Relaxed structures: Fm-3m Ir(100) on P-6m2 ZrTe(10-10)

2 cells of Ir(100) on 1 of ZrTe(10-10), with [010] along [1-210]; the film is strained by +1.1% and −1.2% in the plane and +0.2% along its normal. The learned potential PET-MAD placed the film on the substrate, for up to three pairs of terminations. DFT then relaxed up to 6 Å on each side of the interface, with the rest of the substrate held and the rest of the film rigid, and the same atoms of each slab alone.

The interface (14 Ir, 4 Te and 4 Zr atoms), relaxed in r2SCAN+rVV10:
22
Lattice="3.7854 0 0 0 3.8735 0 0 0 38.4" pbc="T T F"
Zr 1.881 0.001 7.167
Te 3.775 1.937 7.918
Zr 3.783 3.872 10.127
Te 1.89 1.936 11.243
Zr 1.89 0.001 13.417
Te 3.782 1.938 14.502
Zr 3.78 0.004 16.717
Te 1.887 1.94 17.656
Ir 0.892 0.934 19.856
Ir 2.873 2.958 19.856
Ir 2.823 0.983 21.73
Ir 0.942 2.909 21.73
Ir 0.932 0.973 23.643
Ir 2.832 2.918 23.643
Ir 2.828 0.978 25.565
Ir 0.936 2.915 25.565
Ir 0.935 0.977 27.497
Ir 2.828 2.914 27.497
Ir 2.83 0.976 29.426
Ir 0.938 2.913 29.426
Ir 0.94 0.976 31.253
Ir 2.833 2.912 31.253

The slab of P-6m2 ZrTe(10-10) alone (4 Te and 4 Zr atoms), relaxed in r2SCAN+rVV10:
8
Lattice="3.7854 0 0 0 3.8735 0 0 0 24" pbc="T T F"
Zr 1.881 0.001 6.612
Te 3.775 1.937 7.363
Zr 3.783 3.872 9.572
Te 1.89 1.936 10.687
Zr 1.891 3.872 12.881
Te 3.783 1.936 13.958
Zr 3.783 3.873 16.112
Te 1.89 1.936 17.347

The strained slab of Fm-3m Ir(100) alone (14 Ir atoms), relaxed in r2SCAN+rVV10:
14
Lattice="3.7854 0 0 0 3.8735 0 0 0 25.6" pbc="T T F"
Ir 0.931 0.984 7.135
Ir 2.824 2.921 7.135
Ir 2.824 0.984 8.947
Ir 0.931 2.921 8.947
Ir 0.931 0.984 10.907
Ir 2.824 2.921 10.907
Ir 2.824 0.984 12.8
Ir 0.932 2.921 12.8
Ir 0.931 0.984 14.732
Ir 2.824 2.92 14.732
Ir 2.826 0.982 16.661
Ir 0.933 2.919 16.661
Ir 0.936 0.982 18.487
Ir 2.828 2.919 18.487
